Relaxed point defects in GaAlO3 (C2/m)

Each is one defect in a periodic cell, named by the atoms that it adds and removes. Nearby atoms may have rearranged, and its site needn't be the most stable one. Unless it was free, the lattice is the bulk crystal's, which may come from another functional.

V in place of one Al atom (Al19Ga20O60V, charge +2), loosely relaxed in r2SCAN:
100
Lattice="4.5983 -7.3859 5.5424 4.5983 7.3859 5.5424 -2.8069 0 11.0977" pbc="T T T"
Ga 0.608 0 1.676
O 1.15 -0.001 3.422
Al 0.764 -1.475 4.544
Al 0.765 1.475 4.544
O 2.574 -4.429 5.202
O 2.564 -1.476 5.225
O 2.565 1.475 5.227
O 2.574 4.429 5.202
O 0.606 0 5.883
Al 2.401 -2.965 6.558
Al 2.395 0 6.575
Al 2.4 2.965 6.558
O 4.232 0 6.85
O 4.228 -5.897 6.865
O 4.231 -2.949 6.858
O 4.23 2.948 6.859
O 4.228 5.897 6.866
Ga 5.269 -4.422 7.185
Ga 5.279 -1.475 7.191
Ga -0.725 0.001 7.202
Ga 5.279 1.475 7.191
Ga 5.269 4.421 7.185
O 2.051 -4.442 7.654
O 2.061 -1.48 7.67
O 2.06 1.481 7.671
O 2.05 4.442 7.655
O 5.737 -4.446 8.958
O 5.714 -1.481 8.964
O -0.29 0.001 8.996
O 5.713 1.481 8.964
O 5.735 4.445 8.958
Ga 2.521 -4.444 9.423
Ga 2.532 -1.481 9.433
Ga 2.532 1.479 9.433
Ga 2.52 4.443 9.424
O 3.557 -5.917 9.738
O 3.557 5.916 9.738
O 3.552 -2.965 9.754
O 3.55 -0.001 9.787
O 3.55 2.963 9.757
Al 5.377 -2.965 10.069
Al -0.635 -1.492 10.067
Al 5.384 0 10.066
Al -0.637 1.494 10.067
Al 5.376 2.965 10.069
O 1.18 -4.438 10.74
O 7.179 0 10.742
O 1.179 4.44 10.741
O 1.18 -1.469 10.769
O 1.179 1.464 10.77
O 5.201 -4.429 11.418
O 5.212 -1.472 11.406
O 5.212 1.472 11.406
O 5.201 4.429 11.419
O -0.784 0.001 11.476
Al 1.035 -3.028 12.039
Al 1.033 3.036 12.043
Al 7.013 -1.474 12.075
Al 7.014 1.474 12.075
V 1.021 0.005 12.216
O 2.829 -5.908 12.43
O 2.823 -2.936 12.435
O 2.831 0.002 12.416
O 2.821 2.938 12.436
O 2.828 5.911 12.43
Ga 3.872 -4.436 12.734
Ga 3.942 -1.516 12.734
Ga 3.943 1.52 12.734
Ga 3.87 4.439 12.734
O 0.674 -4.428 13.201
O 0.712 -1.424 13.232
O 6.66 0 13.194
O 0.71 1.426 13.237
O 0.674 4.434 13.202
O 4.321 -4.423 14.517
O 4.308 -1.465 14.51
O 4.307 1.467 14.51
O 4.32 4.424 14.516
Ga 1.092 -4.449 14.986
Ga 7.102 0 14.977
Ga 1.092 4.451 14.987
Ga 1.136 -1.492 15.123
Ga 1.137 1.493 15.128
O 2.152 -5.909 15.312
O 2.156 -2.971 15.281
O 2.164 0 15.26
O 2.156 2.973 15.282
O 2.152 5.912 15.312
Al 3.978 -2.947 15.619
Al 3.989 0.001 15.638
Al 3.978 2.95 15.62
O 5.774 0.001 16.299
O 3.83 -4.457 16.988
O 3.799 -1.48 16.958
O 3.799 1.482 16.958
O 3.829 4.458 16.987
Al 5.611 -1.459 17.64
Al 5.611 1.464 17.64
O 5.256 0.003 18.753
Ga 5.707 0.001 20.529

V in place of one Al atom (Al19Ga20O60V, atomic moments summing to 1.9 μB), loosely relaxed in r2SCAN:
100
Lattice="4.5983 -7.3859 5.5424 4.5983 7.3859 5.5424 -2.8069 0 11.0977" pbc="T T T"
Ga 0.668 0.001 1.648
O 1.125 0 3.424
Al 0.774 -1.476 4.54
Al 0.774 1.477 4.54
O 2.584 -4.426 5.205
O 2.575 -1.476 5.219
O 2.575 1.477 5.219
O 2.584 4.427 5.205
O 0.612 0.001 5.879
Al 2.415 -2.955 6.551
Al 2.414 0 6.552
Al 2.416 2.956 6.551
O 4.239 -5.903 6.875
O 4.234 -2.953 6.883
O 4.235 0.001 6.873
O 4.234 2.954 6.883
O 4.239 5.904 6.876
Ga 5.284 -4.427 7.191
Ga 5.278 -1.476 7.191
Ga -0.716 0.001 7.198
Ga 5.278 1.477 7.19
Ga 5.284 4.428 7.191
O 2.069 -4.434 7.66
O 2.071 -1.477 7.663
O 2.072 1.478 7.663
O 2.069 4.435 7.66
O 5.716 -4.431 8.972
O 5.713 -1.476 8.97
O -0.268 0 8.976
O 5.713 1.476 8.969
O 5.714 4.432 8.972
Ga 2.513 -4.435 9.44
Ga 2.517 -1.487 9.437
Ga 2.517 1.487 9.437
Ga 2.513 4.435 9.44
O 3.555 -5.911 9.75
O 3.559 -2.961 9.754
O 3.543 0 9.767
O 3.559 2.961 9.755
O 3.555 5.912 9.75
Al 5.377 -2.957 10.08
Al -0.633 -1.488 10.08
Al 5.374 0 10.08
Al -0.633 1.49 10.079
Al 5.377 2.958 10.08
O 1.171 -1.563 10.73
O 7.183 0.001 10.746
O 1.17 1.566 10.729
O 1.179 -4.446 10.757
O 1.179 4.447 10.757
O 5.211 -4.432 11.424
O 5.225 -1.483 11.414
O -0.854 0.001 11.38
O 5.225 1.484 11.414
O 5.21 4.433 11.424
Al 1.015 -2.979 12.091
Al 7.024 -1.478 12.084
V 1.032 0.002 12.108
Al 7.024 1.479 12.084
Al 1.014 2.98 12.09
O 2.835 -5.913 12.422
O 2.838 -2.951 12.429
O 2.925 0.001 12.441
O 2.838 2.952 12.43
O 2.835 5.915 12.422
Ga 3.872 -4.436 12.734
Ga 3.923 -1.505 12.748
Ga 3.923 1.506 12.748
Ga 3.872 4.437 12.734
O 0.671 -4.449 13.206
O 6.672 0.001 13.198
O 0.671 4.45 13.206
O 0.631 -1.571 13.26
O 0.63 1.571 13.259
O 4.307 -4.42 14.511
O 4.322 -1.479 14.529
O 4.322 1.479 14.529
O 4.307 4.421 14.511
Ga 1.109 -4.429 14.985
Ga 1.107 -1.49 15.02
Ga 7.108 0 14.981
Ga 1.107 1.491 15.02
Ga 1.109 4.431 14.985
O 2.149 -5.905 15.289
O 2.155 -2.959 15.318
O 2.146 0.001 15.282
O 2.154 2.96 15.317
O 2.149 5.906 15.289
Al 3.97 -2.954 15.638
Al 3.967 0.001 15.635
Al 3.97 2.955 15.638
O 5.775 0.001 16.297
O 3.801 -4.417 16.97
O 3.802 -1.47 16.972
O 3.802 1.471 16.972
O 3.801 4.418 16.969
Al 5.613 -1.467 17.637
Al 5.613 1.469 17.637
O 5.265 0.001 18.751
Ga 5.71 0.001 20.528

V in place of one Al atom (Al19Ga20O60V, charge -2, atomic moments summing to 3.4 μB), loosely relaxed in r2SCAN:
100
Lattice="4.5983 -7.3859 5.5424 4.5983 7.3859 5.5424 -2.8069 0 11.0977" pbc="T T T"
Ga 0.697 0 1.644
O 1.118 0.001 3.435
Al 0.782 -1.477 4.544
Al 0.782 1.479 4.544
O 2.59 -4.421 5.209
O 2.58 -1.475 5.223
O 2.58 1.476 5.223
O 2.59 4.422 5.209
O 0.619 0 5.88
Al 2.424 -2.95 6.552
Al 2.422 0 6.552
Al 2.424 2.951 6.552
O 4.237 -5.902 6.892
O 4.238 -2.959 6.892
O 4.239 0 6.876
O 4.238 2.959 6.892
O 4.237 5.902 6.892
Ga 5.305 -4.435 7.197
Ga 5.282 -1.48 7.192
Ga -0.713 0 7.196
Ga 5.282 1.479 7.192
Ga 5.304 4.434 7.196
O 2.074 -4.43 7.66
O 2.084 -1.476 7.662
O 2.085 1.477 7.662
O 2.075 4.43 7.66
O 5.703 -4.422 8.988
O 5.723 -1.473 8.975
O -0.256 0.001 8.965
O 5.723 1.475 8.975
O 5.702 4.425 8.987
Ga 2.514 -4.429 9.444
Ga 2.514 4.431 9.445
Ga 2.507 -1.483 9.453
Ga 2.507 1.485 9.453
O 3.561 -5.91 9.757
O 3.568 -2.957 9.759
O 3.555 0.002 9.756
O 3.568 2.959 9.759
O 3.56 5.912 9.758
Al 5.381 -2.953 10.088
Al -0.63 -1.481 10.087
Al 5.377 0.001 10.088
Al -0.63 1.483 10.087
Al 5.381 2.954 10.088
O 1.157 -1.619 10.705
O 1.156 1.62 10.705
O 1.18 -4.454 10.762
O 7.19 0.001 10.753
O 1.18 4.455 10.762
O -0.934 0 11.323
O 5.217 -4.435 11.428
O 5.242 -1.492 11.412
O 5.242 1.493 11.412
O 5.217 4.436 11.429
Al 1.007 -2.974 12.088
Al 7.032 -1.482 12.087
V 0.998 0.001 12.088
Al 7.032 1.482 12.088
Al 1.006 2.974 12.089
O 2.832 -5.917 12.414
O 2.834 -2.954 12.432
O 2.833 2.953 12.432
O 2.832 5.916 12.414
O 2.994 0 12.471
Ga 3.869 -4.435 12.733
Ga 3.869 4.434 12.734
Ga 3.926 -1.502 12.755
Ga 3.926 1.502 12.755
O 0.662 -4.464 13.197
O 6.674 0 13.196
O 0.663 4.465 13.197
O 0.546 -1.663 13.278
O 0.542 1.663 13.278
O 4.299 -4.416 14.508
O 4.343 -1.487 14.543
O 4.343 1.489 14.542
O 4.299 4.418 14.508
Ga 1.109 -4.416 14.975
Ga 1.099 -1.486 14.984
Ga 7.11 0.001 14.982
Ga 1.098 1.489 14.983
Ga 1.109 4.418 14.975
O 2.149 -5.894 15.268
O 2.157 -2.95 15.32
O 2.144 0.002 15.281
O 2.158 2.952 15.32
O 2.149 5.896 15.267
Al 3.969 -2.954 15.637
Al 3.965 0.001 15.627
Al 3.97 2.955 15.637
O 5.776 0.001 16.302
O 3.788 -4.394 16.95
O 3.788 4.396 16.95
O 3.803 -1.462 16.969
O 3.803 1.464 16.969
Al 5.61 -1.465 17.632
Al 5.61 1.465 17.632
O 5.264 0 18.747
Ga 5.717 0.001 20.529

V in place of one Al atom (Al19Ga20O60V, charge -1, atomic moments summing to 2.7 μB), loosely relaxed in r2SCAN:
100
Lattice="4.5983 -7.3859 5.5424 4.5983 7.3859 5.5424 -2.8069 0 11.0977" pbc="T T T"
Ga 0.691 -0.001 1.642
O 1.109 0.001 3.43
Al 0.779 -1.477 4.54
Al 0.78 1.478 4.54
O 2.59 -4.421 5.206
O 2.579 -1.474 5.22
O 2.58 1.476 5.22
O 2.589 4.422 5.206
O 0.616 0.001 5.879
Al 2.423 -2.949 6.551
Al 2.421 0.001 6.551
Al 2.423 2.95 6.551
O 4.237 -5.902 6.888
O 4.239 -2.955 6.892
O 4.241 0.001 6.876
O 4.239 2.957 6.892
O 4.236 5.902 6.889
Ga 5.296 -4.433 7.194
Ga 5.281 -1.478 7.192
Ga -0.713 0.001 7.195
Ga 5.28 1.479 7.192
Ga 5.296 4.434 7.194
O 2.076 -4.429 7.662
O 2.082 -1.475 7.664
O 2.082 1.476 7.664
O 2.075 4.43 7.663
O 5.702 -4.423 8.981
O 5.72 -1.473 8.972
O -0.267 0 8.962
O 5.721 1.474 8.972
O 5.701 4.424 8.981
Ga 2.513 -4.427 9.445
Ga 2.513 4.427 9.445
Ga 2.507 -1.483 9.452
Ga 2.507 1.485 9.452
O 3.552 0.001 9.747
O 3.554 -5.908 9.755
O 3.565 -2.957 9.753
O 3.566 2.959 9.753
O 3.554 5.909 9.755
Al 5.378 -2.953 10.087
Al -0.633 -1.482 10.089
Al 5.371 0.001 10.09
Al -0.632 1.482 10.09
Al 5.379 2.955 10.086
O 1.158 -1.62 10.697
O 7.188 0.001 10.748
O 1.158 1.621 10.697
O 1.182 -4.453 10.761
O 1.181 4.455 10.76
O -0.936 0 11.331
O 5.215 -4.435 11.429
O 5.238 -1.492 11.416
O 5.239 1.493 11.415
O 5.216 4.436 11.429
Al 1.012 -2.97 12.091
Al 7.029 -1.482 12.087
V 0.998 0 12.08
Al 7.03 1.482 12.087
Al 1.012 2.971 12.091
O 2.837 -5.916 12.415
O 2.843 -2.956 12.43
O 2.843 2.958 12.429
O 2.837 5.918 12.415
O 2.991 0.002 12.457
Ga 3.87 -4.435 12.735
Ga 3.87 4.436 12.734
Ga 3.919 -1.495 12.756
Ga 3.921 1.498 12.756
O 0.668 -4.461 13.201
O 6.677 0.001 13.199
O 0.668 4.462 13.201
O 0.572 -1.648 13.279
O 0.574 1.649 13.279
O 4.295 -4.419 14.508
O 4.343 -1.488 14.542
O 4.344 1.49 14.542
O 4.295 4.419 14.508
Ga 1.111 -4.415 14.977
Ga 1.102 -1.486 14.988
Ga 7.11 0.001 14.982
Ga 1.103 1.488 14.989
Ga 1.11 4.415 14.977
O 2.144 -5.894 15.272
O 2.157 -2.952 15.327
O 2.144 0 15.29
O 2.157 2.954 15.328
O 2.144 5.895 15.272
Al 3.97 -2.954 15.639
Al 3.965 0.001 15.626
Al 3.97 2.955 15.639
O 5.777 0.001 16.299
O 3.79 -4.398 16.961
O 3.804 -1.463 16.975
O 3.804 1.464 16.975
O 3.79 4.398 16.96
Al 5.614 -1.466 17.635
Al 5.614 1.467 17.635
O 5.269 0.001 18.752
Ga 5.719 0 20.532

V in place of one Al atom (Al37Ga38O114V, charge +1, atomic moments summing to 0.9 μB), relaxed in r2SCAN:
190
Lattice="-1.4034 11.8174 5.5488 10.6 5.9087 5.5359 -3.1949 7.3859 -11.0912" pbc="T T T"
Ga -2.556 7.386 -9.42
Ga -2.51 10.346 -9.436
O -2.052 7.385 -7.662
O -2.06 10.329 -7.66
O -2.066 13.287 -7.658
Ga 0.719 11.825 -7.19
Ga 0.728 8.874 -7.127
O 1.767 10.348 -6.884
O 1.766 13.296 -6.881
Al -2.422 8.861 -6.539
Al 3.587 10.347 -6.546
Al -2.414 11.811 -6.544
Al -2.416 14.758 -6.547
O -0.619 5.911 -5.862
O -0.62 8.858 -5.863
O -0.611 11.81 -5.874
O 5.389 13.295 -5.884
O -0.608 14.762 -5.879
O 3.42 8.861 -5.215
O -2.58 10.337 -5.204
O 3.421 11.817 -5.212
O -2.577 13.291 -5.204
O 3.421 14.775 -5.211
O -2.571 16.254 -5.195
Al -0.762 16.202 -4.557
Al -0.777 4.426 -4.525
Al -0.783 7.384 -4.518
Al -0.778 10.34 -4.524
Al 5.221 11.816 -4.544
Al -0.774 13.281 -4.534
Al 5.22 14.776 -4.545
V -0.745 19.204 -4.493
O 1.046 7.386 -4.226
O 1.045 10.333 -4.212
O 7.045 11.809 -4.22
O 1.045 13.288 -4.21
O 7.044 14.781 -4.22
O 1.05 16.254 -4.201
Ga 2.089 8.861 -3.891
Ga 2.087 11.81 -3.896
Ga 2.089 14.758 -3.896
Ga 2.144 17.688 -3.889
O -1.122 5.906 -3.415
O -1.123 8.86 -3.416
O 4.882 10.341 -3.432
O -1.12 11.814 -3.418
O 4.888 13.297 -3.432
O -1.112 14.765 -3.423
O 4.877 16.256 -3.431
O -1.093 17.702 -3.396
O -1.092 20.707 -3.397
O 2.528 5.914 -2.117
O 2.528 8.866 -2.116
O 2.526 11.818 -2.116
O 2.525 14.772 -2.117
O -3.462 16.257 -2.11
O 2.522 17.731 -2.113
O 2.522 20.677 -2.113
Ga 5.325 7.393 -1.65
Ga 5.32 10.343 -1.65
Ga -0.678 2.952 -1.639
Ga -0.673 5.907 -1.637
Ga -0.677 8.863 -1.638
Ga -0.681 11.815 -1.637
Ga 5.314 13.293 -1.649
Ga -0.685 14.764 -1.64
Ga 5.323 16.248 -1.649
Ga -0.674 17.717 -1.577
Ga 5.326 19.201 -1.647
O 0.367 19.204 -1.365
O 0.366 4.428 -1.327
O 0.366 7.386 -1.332
O 6.369 8.87 -1.34
O 0.363 10.339 -1.327
O 6.366 11.821 -1.343
O 0.361 13.293 -1.328
O 6.365 14.768 -1.346
O 0.364 16.242 -1.335
O 6.369 17.723 -1.342
O 6.367 20.679 -1.336
Al 2.183 4.442 -1.007
Al 2.185 7.39 -1.004
Al 2.181 10.342 -1.002
Al 8.179 11.817 -1.004
Al 2.179 13.293 -1.002
Al 2.184 16.243 -0.998
Al 2.187 19.204 -0.992
O 3.989 7.391 -0.336
O 3.987 10.344 -0.335
O -2.013 11.816 -0.323
O 3.984 13.296 -0.335
O -2.013 14.773 -0.323
O 3.985 16.251 -0.338
O 3.986 19.204 -0.336
O 3.985 22.156 -0.336
O 2.029 2.948 0.347
O 2.025 5.91 0.336
O 2.023 8.864 0.336
O 8.022 10.342 0.332
O 2.019 11.818 0.341
O 8.018 13.294 0.331
O 2.02 14.774 0.335
O 2.017 17.729 0.333
Al 3.829 5.923 1.002
Al 3.826 8.866 1
Al 3.822 11.819 1
Al -2.176 13.291 1.017
Al 3.824 14.775 1.002
Al 3.827 17.728 1.006
Al 3.826 20.68 1.008
O -0.353 4.435 1.34
O 5.645 5.916 1.334
O -0.352 7.383 1.342
O 5.643 8.867 1.336
O 5.639 11.819 1.339
O 5.641 14.774 1.333
O -0.358 16.254 1.338
O 5.645 17.726 1.332
O 5.646 20.677 1.333
O -0.354 10.34 1.355
O -0.355 13.292 1.353
Ga 6.689 7.394 1.644
Ga 0.69 8.861 1.647
Ga 6.685 10.343 1.641
Ga 6.681 13.297 1.642
Ga 0.683 14.775 1.644
Ga 6.685 16.25 1.648
Ga 6.688 19.2 1.648
Ga 6.684 22.149 1.649
Ga 0.695 5.909 1.653
Ga 0.691 11.817 1.661
Ga 0.687 17.73 1.655
O 3.486 4.441 2.117
O 3.479 7.392 2.117
O 9.482 8.86 2.118
O 3.476 10.343 2.117
O 3.476 13.296 2.117
O 3.477 16.251 2.116
O 3.479 19.204 2.118
O 7.125 4.43 3.427
O 7.126 7.386 3.426
O 1.125 8.852 3.432
O 7.116 10.342 3.425
O 7.115 13.297 3.425
O 1.123 14.781 3.428
O 7.127 16.253 3.427
O 7.131 19.207 3.427
O 1.132 11.816 3.454
Ga 3.922 7.386 3.894
Ga 3.932 10.336 3.883
Ga 3.932 13.305 3.884
Ga 3.924 16.258 3.891
O 4.961 8.863 4.221
O -1.038 10.34 4.226
O 4.948 11.82 4.242
O -1.037 13.29 4.226
O 4.961 14.779 4.219
O 4.964 17.733 4.211
Al 6.779 5.91 4.539
Al 6.784 8.86 4.533
Al 0.776 10.316 4.53
Al 6.785 11.82 4.53
Al 0.776 13.317 4.529
Al 6.786 14.781 4.535
Al 6.783 17.73 4.541
Al 6.783 20.682 4.541
O 8.584 8.866 5.207
O 2.589 10.291 5.213
O 8.586 11.818 5.207
O 2.589 13.344 5.213
O 8.587 14.771 5.211
O 2.588 16.259 5.21
O 6.624 10.345 5.874
O 0.616 11.817 5.906
O 6.625 13.293 5.876
O 6.619 16.248 5.883
O 6.621 19.205 5.881
Al 8.433 10.344 6.546
Al 8.436 13.294 6.547
Al 2.434 14.821 6.533
Al 8.425 16.249 6.551
O 4.271 11.819 6.872
O 4.246 14.77 6.891
Ga 5.339 13.336 7.203
Ga 5.288 16.264 7.196
O 8.074 11.818 7.662
O 8.074 14.767 7.664
O 8.078 17.723 7.666
Ga 8.517 14.77 9.444
Ga 8.513 17.724 9.443
